Relaxed structures: I4/mmm Ba2ZrO4(001) on I4122 CdAs2(110)

6 cells of Ba2ZrO4(001) on 4 of CdAs2(110), with [210] along [001]; the film is strained by +5.0% and −3.4% in the plane and −0.1% along its normal. The learned potential PET-MAD placed the film on the substrate, for up to three pairs of terminations. DFT then relaxed up to 6 Å on each side of the interface, with the rest of the substrate held and the rest of the film rigid, and the same atoms of each slab alone.

The interface (64 As, 36 Ba, 32 Cd, 72 O and 18 Zr atoms), relaxed in r2SCAN+rVV10:
222
Lattice="-9.4017 0 0 -4.7008 -11.3092 0 0 0 56" pbc="T T F"
Cd -9.381 -0.051 7.43
Cd -4.68 -0.051 7.43
As -8.767 -6.669 8.769
As -4.066 -6.669 8.769
As -10.038 -4.636 8.766
As -5.338 -4.636 8.766
As -12.241 -10.188 8.898
As -7.54 -10.188 8.898
As -6.566 -1.121 8.911
As -1.865 -1.121 8.911
Cd -10.473 -8.311 9.945
Cd -5.772 -8.311 9.945
Cd -8.332 -3.005 9.952
Cd -3.631 -3.005 9.952
As -7.667 -6.707 10.939
As -2.966 -6.707 10.939
As -11.137 -4.607 10.939
As -6.436 -4.607 10.939
As -13.525 -10.235 10.974
As -8.825 -10.235 10.974
As -5.271 -1.075 10.984
As -0.57 -1.075 10.984
Cd -9.402 -5.655 12.718
Cd -4.701 -5.655 12.718
Cd -7.051 0 12.718
Cd -2.35 0 12.718
As -9.989 -10.238 14.474
As -5.288 -10.238 14.474
As -11.165 -6.726 14.474
As -6.464 -6.726 14.474
As -7.639 -4.583 14.474
As -2.938 -4.583 14.474
As -8.814 -1.071 14.474
As -4.113 -1.071 14.474
Cd -8.227 -8.482 15.545
Cd -3.526 -8.482 15.545
Cd -5.876 -2.827 15.545
Cd -1.175 -2.827 15.545
As -11.164 -10.238 16.617
As -6.464 -10.238 16.617
As -9.989 -6.726 16.617
As -5.288 -6.726 16.617
As -8.814 -4.583 16.617
As -4.113 -4.583 16.617
As -7.639 -1.071 16.617
As -2.938 -1.071 16.617
Cd -7.051 -5.655 18.373
Cd -2.35 -5.655 18.373
Cd -4.701 0 18.373
Cd 0 0 18.373
As -12.34 -10.238 20.128
As -7.639 -10.238 20.128
As -8.814 -6.726 20.128
As -4.113 -6.726 20.128
As -9.989 -4.583 20.128
As -5.288 -4.583 20.128
As -6.464 -1.071 20.128
As -1.763 -1.071 20.128
Cd -10.577 -8.482 21.2
Cd -5.876 -8.482 21.2
Cd -8.226 -2.827 21.2
Cd -3.526 -2.827 21.2
As -13.515 -10.238 22.271
As -8.814 -10.238 22.271
As -7.639 -6.726 22.271
As -2.938 -6.726 22.271
As -11.165 -4.583 22.271
As -6.464 -4.583 22.271
As -5.288 -1.071 22.271
As -0.588 -1.071 22.271
Cd -11.717 -11.152 24.022
Cd -7.011 -11.239 24.014
Cd -9.489 -5.793 24.006
Cd -4.679 -5.699 24.033
As -7.637 -4.686 25.627
As -5.289 -10.267 25.821
As -10.011 -10.175 25.83
As -6.362 -6.791 25.81
As -2.975 -4.554 25.813
As -8.752 -1.095 25.758
As -4.059 -0.99 25.766
As -11.188 -6.714 25.861
Cd -6.06 -2.621 25.856
Cd -8.081 -8.609 26.936
Cd -1.164 -2.744 26.874
Cd -3.578 -8.488 27.094
As -8.599 -4.545 27.839
As -9.791 -6.729 27.903
As -6.441 -10.425 27.977
As -11.142 -10.189 27.993
As -4.168 -4.665 27.986
As -3.067 -1.151 27.999
As -7.784 -0.883 27.996
As -5.387 -6.766 28.066
Cd -6.156 -2.853 28.774
Cd -11.151 -4.765 29.063
O -6.318 -2.854 30.898
O -10.411 -4.23 30.955
Ba -9.7 -11.004 31.052
O -12.753 -9.93 31.12
Ba -5.934 -9.15 31.073
O -8.661 -8.561 31.098
Ba -11.613 -7.602 31.068
O -4.801 -6.636 31.137
Ba -7.458 -5.543 31.101
Ba -9.278 -1.647 31.064
O -2.511 -0.815 31.168
Ba -3.66 -3.43 31.311
O -9.533 -6.409 32.842
O -7.263 -0.819 32.871
O -8.37 -3.612 33.032
O -5.246 -11.127 33.149
Zr -12.649 -10.204 33.129
Zr -8.733 -8.293 33.105
O -6.787 -7.36 33.145
O -2.855 -5.473 33.093
Zr -10.302 -4.542 33.121
O -5.624 -4.539 33.074
Zr -6.437 -2.65 33.111
O -4.5 -1.702 33.142
O -10.712 -9.257 33.152
Zr -4.786 -6.423 33.156
O -1.736 -2.674 33.231
Zr -2.458 -0.733 33.2
O -8.009 -10.204 33.342
O -4.036 -8.318 33.399
Ba -9.942 -11.153 35.107
Ba -6.003 -9.231 35.107
Ba -11.439 -7.333 35.107
Ba -7.558 -5.512 35.103
Ba -3.664 -3.595 35.115
Ba -9.131 -1.679 35.112
O -8.778 -8.115 35.25
O -10.277 -4.666 35.183
O -6.459 -2.619 35.169
O -12.63 -10.428 35.261
O -4.845 -6.291 35.29
O -2.487 -0.848 35.318
O -9.917 -11.136 37.717
O -6 -9.252 37.717
O -11.484 -7.367 37.717
O -7.567 -5.482 37.717
O -3.649 -3.597 37.717
O -9.134 -1.712 37.717
Ba -12.659 -10.194 37.854
Ba -8.742 -8.309 37.854
Ba -4.824 -6.424 37.854
Ba -10.308 -4.539 37.854
Ba -6.391 -2.654 37.854
Ba -2.474 -0.769 37.854
Zr -9.917 -11.135 39.833
O -5.219 -11.135 39.831
O -7.957 -10.196 39.833
O -10.703 -9.25 39.831
Zr -6 -9.25 39.833
O -4.04 -8.311 39.833
Zr -11.484 -7.365 39.833
O -6.786 -7.365 39.831
O -9.524 -6.426 39.833
Zr -7.567 -5.48 39.833
O -2.868 -5.48 39.831
O -5.607 -4.541 39.833
O -8.353 -3.595 39.831
Zr -3.65 -3.595 39.833
O -1.69 -2.656 39.833
Zr -9.134 -1.71 39.833
O -4.435 -1.711 39.831
O -7.174 -0.771 39.833
Ba -12.659 -10.193 41.81
Ba -8.742 -8.308 41.81
Ba -4.825 -6.423 41.81
Ba -10.309 -4.538 41.81
Ba -6.391 -2.654 41.81
Ba -2.474 -0.769 41.81
O -9.917 -11.135 41.949
O -6 -9.25 41.949
O -11.484 -7.365 41.949
O -7.567 -5.48 41.949
O -3.65 -3.595 41.949
O -9.134 -1.71 41.949
O -12.735 -10.252 44.405
O -8.817 -8.367 44.405
O -4.9 -6.482 44.405
O -10.384 -4.597 44.405
O -6.467 -2.712 44.405
O -2.549 -0.828 44.405
Ba -9.897 -11.111 44.546
Ba -5.979 -9.227 44.546
Ba -11.463 -7.342 44.546
Ba -7.546 -5.457 44.546
Ba -3.629 -3.572 44.546
Ba -9.113 -1.687 44.546
O -5.284 -11.169 46.543
O -8.083 -10.253 46.521
Zr -12.632 -10.176 46.538
O -10.768 -9.284 46.543
O -4.166 -8.368 46.521
Zr -8.714 -8.291 46.538
O -6.851 -7.4 46.543
O -9.65 -6.483 46.521
Zr -4.797 -6.406 46.538
O -2.933 -5.515 46.543
O -5.733 -4.598 46.521
Zr -10.281 -4.521 46.538
O -8.418 -3.63 46.543
O -1.815 -2.713 46.521
Zr -6.364 -2.636 46.538
O -4.5 -1.745 46.543
O -7.3 -0.829 46.521
Zr -2.446 -0.752 46.538
Ba -9.784 -10.979 48.512
Ba -5.867 -9.094 48.512
Ba -11.351 -7.209 48.512
Ba -7.434 -5.324 48.512
Ba -3.516 -3.439 48.512
Ba -9.001 -1.555 48.512
O -12.829 -10.321 48.597
O -8.911 -8.436 48.597
O -4.994 -6.551 48.597
O -10.478 -4.666 48.597
O -6.561 -2.781 48.597
O -2.643 -0.897 48.597

The strained slab of I4/mmm Ba2ZrO4(001) alone (36 Ba, 72 O and 18 Zr atoms), relaxed in r2SCAN+rVV10:
126
Lattice="-9.4017 0 0 -4.7008 -11.3092 0 0 0 30.72" pbc="T T F"
O -12.808 -10.321 6.592
O -8.889 -8.429 6.592
O -4.978 -6.547 6.591
O -10.457 -4.665 6.592
O -6.541 -2.774 6.593
O -2.625 -0.89 6.592
Ba -9.793 -10.996 6.684
Ba -5.879 -9.113 6.686
Ba -11.359 -7.227 6.685
Ba -7.444 -5.342 6.685
Ba -3.526 -3.457 6.686
Ba -9.011 -1.573 6.686
O -5.285 -11.16 8.646
Zr -12.635 -10.18 8.65
O -10.768 -9.277 8.642
O -6.852 -7.39 8.647
Zr -4.8 -6.409 8.649
O -2.934 -5.506 8.644
O -8.418 -3.623 8.643
O -4.501 -1.735 8.645
O -8.078 -10.251 8.665
O -4.162 -8.367 8.661
Zr -8.718 -8.294 8.652
O -9.649 -6.484 8.669
O -5.728 -4.597 8.665
Zr -10.285 -4.525 8.651
O -1.811 -2.712 8.662
Zr -6.367 -2.639 8.651
O -7.298 -0.829 8.671
Zr -2.45 -0.754 8.651
Ba -9.898 -11.113 10.645
Ba -5.979 -9.229 10.645
Ba -11.468 -7.35 10.645
Ba -7.546 -5.457 10.646
Ba -3.63 -3.575 10.645
Ba -9.117 -1.694 10.645
O -12.728 -10.25 10.777
O -8.816 -8.379 10.777
O -4.895 -6.49 10.776
O -10.379 -4.597 10.777
O -6.464 -2.724 10.777
O -2.546 -0.836 10.776
O -9.917 -11.141 13.246
O -6 -9.256 13.246
O -11.484 -7.371 13.246
O -7.567 -5.486 13.246
O -3.649 -3.601 13.246
O -9.133 -1.716 13.246
Ba -12.659 -10.198 13.383
Ba -8.741 -8.313 13.383
Ba -4.824 -6.428 13.383
Ba -10.308 -4.543 13.383
Ba -6.391 -2.658 13.383
Ba -2.474 -0.773 13.383
Zr -9.917 -11.139 15.361
O -5.218 -11.139 15.359
O -7.957 -10.2 15.361
O -10.703 -9.254 15.359
Zr -6 -9.254 15.361
O -4.04 -8.315 15.361
Zr -11.484 -7.369 15.361
O -6.785 -7.369 15.359
O -9.524 -6.43 15.361
Zr -7.567 -5.484 15.361
O -2.868 -5.484 15.359
O -5.607 -4.545 15.361
O -8.352 -3.599 15.359
Zr -3.649 -3.599 15.361
O -1.689 -2.66 15.361
Zr -9.134 -1.714 15.361
O -4.435 -1.715 15.359
O -7.174 -0.776 15.361
Ba -12.659 -10.197 17.339
Ba -8.742 -8.312 17.339
Ba -4.824 -6.428 17.339
Ba -10.309 -4.543 17.339
Ba -6.391 -2.658 17.339
Ba -2.474 -0.773 17.339
O -9.917 -11.139 17.477
O -6 -9.254 17.477
O -11.484 -7.369 17.477
O -7.567 -5.484 17.477
O -3.649 -3.599 17.477
O -9.134 -1.715 17.477
O -12.734 -10.256 19.934
O -8.817 -8.371 19.934
O -4.9 -6.486 19.934
O -10.384 -4.601 19.934
O -6.467 -2.717 19.934
O -2.549 -0.832 19.934
Ba -9.896 -11.116 20.075
Ba -5.979 -9.231 20.075
Ba -11.463 -7.346 20.075
Ba -7.546 -5.461 20.075
Ba -3.629 -3.576 20.075
Ba -9.113 -1.691 20.075
O -8.083 -10.257 22.049
O -4.166 -8.372 22.049
O -9.65 -6.487 22.049
O -5.733 -4.602 22.049
O -1.815 -2.717 22.049
O -7.3 -0.833 22.049
O -5.284 -11.174 22.072
Zr -12.631 -10.18 22.067
O -10.768 -9.289 22.072
Zr -8.714 -8.295 22.067
O -6.851 -7.404 22.072
Zr -4.797 -6.41 22.067
O -2.933 -5.519 22.072
Zr -10.281 -4.526 22.067
O -8.418 -3.634 22.072
Zr -6.364 -2.641 22.067
O -4.5 -1.749 22.072
Zr -2.446 -0.756 22.067
Ba -9.784 -10.983 24.041
Ba -5.867 -9.098 24.041
Ba -11.351 -7.213 24.041
Ba -7.434 -5.328 24.041
Ba -3.516 -3.444 24.041
Ba -9 -1.559 24.041
O -12.828 -10.325 24.126
O -8.911 -8.44 24.126
O -4.994 -6.555 24.126
O -10.478 -4.67 24.126
O -6.561 -2.786 24.126
O -2.643 -0.901 24.126
